Relaxed crystal structures

BaTi2O4 (Immm), relaxed in r2SCAN+U:
{"group": "Immm", "cell": {"a": 3.195, "b": 4.313, "c": 13.291}, "sites": [["Ba", "2a", 0, 0, 0], ["Ti", "4i", 0, 0, 0.3066], ["O", "4j", 0.5, 0, 0.1945], ["O", "4j", 0.5, 0, 0.3922]]}

BaTi2O4 (Pnma), relaxed in r2SCAN+U:
{"group": "Pnma", "cell": {"a": 9.875, "b": 3.251, "c": 11.087}, "sites": [["Ba", "4c", 0.7528, 0.25, 0.6504], ["Ti", "4c", 0.4233, 0.25, 0.1039], ["Ti", "4c", 0.4313, 0.25, 0.6074], ["O", "4c", 0.2157, 0.25, 0.1384], ["O", "4c", 0.1016, 0.25, 0.4802], ["O", "4c", 0.5164, 0.25, 0.7782], ["O", "4c", 0.4324, 0.25, 0.4318]]}

BaTi2O4 (P4/mmm), relaxed in r2SCAN+U:
{"group": "P4/mmm", "cell": {"a": 4.007, "c": 16.33}, "sites": [["Ti", "2f", 0, 0.5, 0], ["O", "1a", 0, 0, 0], ["Ti", "2h", 0.5, 0.5, 0.1363], ["O", "4i", 0, 0.5, 0.1276], ["Ba", "2g", 0, 0, 0.2541], ["O", "2h", 0.5, 0.5, 0.2545], ["Ti", "2h", 0.5, 0.5, 0.3787], ["O", "4i", 0, 0.5, 0.3768], ["Ba", "1b", 0, 0, 0.5], ["O", "1d", 0.5, 0.5, 0.5]]}

BaTi2O4 (Pmmn), relaxed in r2SCAN+U:
{"group": "Pmmn", "origin": 2, "cell": {"a": 12.267, "b": 6.165, "c": 5.374}, "sites": [["Ti", "4d", 0.5, 0.5, 0.5], ["Ti", "4f", 0.511, 0.25, -0.0099], ["Ba", "2b", 0.75, 0.25, 0.3591], ["Ba", "2a", 0.75, 0.75, -0.0489], ["O", "4f", 0.4244, 0.25, 0.3327], ["O", "4f", 0.5894, 0.25, 0.672], ["O", "8g", 0.5898, 0.5039, 0.1653]]}

BaTi2O4 (Pmma), relaxed in r2SCAN+U:
{"group": "Pmma", "cell": {"a": 12.122, "b": 3.24, "c": 5.219}, "sites": [["Ti", "2c", 0, 0, 0.5], ["Ti", "2b", 0, 0.5, 0], ["Ba", "2f", 0.75, 0.5, 0.3312], ["O", "4j", 0.581, 0.5, 0.6677], ["O", "4i", 0.5903, 0, 0.1684]]}

BaTi2O4 (P21/m), relaxed in r2SCAN+U:
{"group": "P2_1/m", "cell": {"a": 5.371, "b": 6.163, "c": 6.343, "beta": 104.73}, "sites": [["Ba", "2e", 0.7955, 0.25, 0.499], ["Ti", "2b", 0.5, 0, 0], ["Ti", "2e", 0.0169, 0.25, 0.0221], ["O", "2e", 0.3823, 0.25, 0.1804], ["O", "2e", 0.6225, 0.25, 0.8499], ["O", "4f", 0.8884, 0.5038, 0.1797]]}

BaTi2O4 (P-1), relaxed in r2SCAN+U:
{"group": "P-1", "cell": {"a": 5.39, "b": 6.144, "c": 6.494, "alpha": 105.91, "beta": 80.02, "gamma": 90.17}, "sites": [["Ba", "2i", 0.2913, 0.2476, 0.4972], ["Ti", "2i", 0.7561, 0.1256, 0.0075], ["Ti", "2i", 0.7488, 0.6172, 0.9816], ["O", "2i", 0.0486, 0.1785, 0.18], ["O", "2i", 0.0594, 0.6756, 0.1587], ["O", "2i", 0.5599, 0.9192, 0.1666], ["O", "2i", 0.5459, 0.4274, 0.1854]]}

BaTi2O4 (C2), relaxed in r2SCAN+U:
{"group": "C2", "cell": {"a": 9.258, "b": 5.864, "c": 8.784, "beta": 91.22}, "sites": [["Ba", "4c", 0.0213, 0, 0.2384], ["Ti", "4c", 0.1777, 0.491, 0.0535], ["Ti", "4c", 0.1825, 0.4398, 0.4508], ["O", "2a", 0, 0.6513, 0], ["O", "2b", 0, 0.303, 0.5], ["O", "4c", 0.1616, 0.1929, 0.9641], ["O", "4c", 0.1737, 0.7642, 0.4386], ["O", "4c", 0.2393, 0.3658, 0.2464]]}

BaTi2O4 (Amm2), relaxed in r2SCAN+U:
{"group": "Amm2", "cell": {"a": 48.156, "b": 5.726, "c": 5.742}, "sites": [["Ba", "2a", 0, 0, 0], ["Ba", "4c", 0.0824, 0, 0], ["Ba", "4c", 0.1648, 0, 0], ["Ba", "4c", 0.2473, 0, 0.0004], ["Ba", "4c", 0.3305, 0, 0.0066], ["Ti", "4c", 0.0412, 0, 0.4857], ["Ti", "4c", 0.1236, 0, 0.4857], ["Ti", "4c", 0.2059, 0, 0.4858], ["Ti", "4c", 0.2882, 0, 0.4875], ["Ti", "4c", 0.3699, 0, 0.5095], ["Ti", "4c", 0.4576, 0, 0.5408], ["Ti", "4e", 0.5, 0.2494, 0.7924], ["Ti", "8f", 0.4148, 0.2459, 0.2819], ["O", "2a", 0, 0, 0.5168], ["O", "2b", 0.5, 0, 0.0412], ["O", "4c", 0.0824, 0, 0.5168], ["O", "4c", 0.1648, 0, 0.5168], ["O", "4c", 0.2471, 0, 0.5167], ["O", "4c", 0.3294, 0, 0.5142], ["O", "4c", 0.4144, 0, 0.0275], ["O", "8f", 0.0412, 0.2434, 0.2699], ["O", "8f", 0.1236, 0.2434, 0.2699], ["O", "8f", 0.206, 0.2434, 0.27], ["O", "8f", 0.2886, 0.2441, 0.2704], ["O", "8f", 0.3723, 0.2473, 0.7647], ["O", "8f", 0.4574, 0.2485, 0.2893]]}

BaTi2O4 (P2/c), relaxed in r2SCAN+U:
{"group": "P2/c", "cell": {"a": 6.31, "b": 6.209, "c": 5.344, "beta": 101.86}, "sites": [["Ba", "2f", 0.5, 0.7803, 0.25], ["Ti", "2e", 0, 0.1294, 0.25], ["Ti", "2e", 0, 0.6197, 0.25], ["O", "4g", 0.1701, 0.1235, 0.9661], ["O", "4g", 0.1704, 0.6186, 0.9574]]}

BaTi2O4 (Cm), relaxed in r2SCAN+U:
{"group": "Cm", "cell": {"a": 32.606, "b": 4.02, "c": 4.163, "beta": 97.18}, "sites": [["Ba", "2a", 0, 0, 0], ["Ba", "2a", 0.1233, 0, 0.1162], ["Ba", "2a", 0.248, 0, 0.253], ["Ti", "2a", 0.3779, 0, 0.8866], ["Ti", "2a", 0.4404, 0, 0.4481], ["Ti", "2a", 0.5615, 0, 0.5386], ["Ti", "2a", 0.6834, 0, 0.6606], ["Ti", "2a", 0.8046, 0, 0.8137], ["Ti", "2a", 0.8735, 0, 0.382], ["O", "2a", 0.0628, 0, 0.5782], ["O", "2a", 0.1868, 0, 0.7052], ["O", "2a", 0.3146, 0, 0.824], ["O", "2a", 0.4382, 0, 0.9461], ["O", "2a", 0.5026, 0, 0.5154], ["O", "2a", 0.5632, 0, 0.0965], ["O", "2a", 0.6254, 0, 0.6431], ["O", "2a", 0.6865, 0, 0.2241], ["O", "2a", 0.7474, 0, 0.7657], ["O", "2a", 0.8132, 0, 0.3236], ["O", "2a", 0.869, 0, 0.8778], ["O", "2a", 0.9354, 0, 0.4434]]}
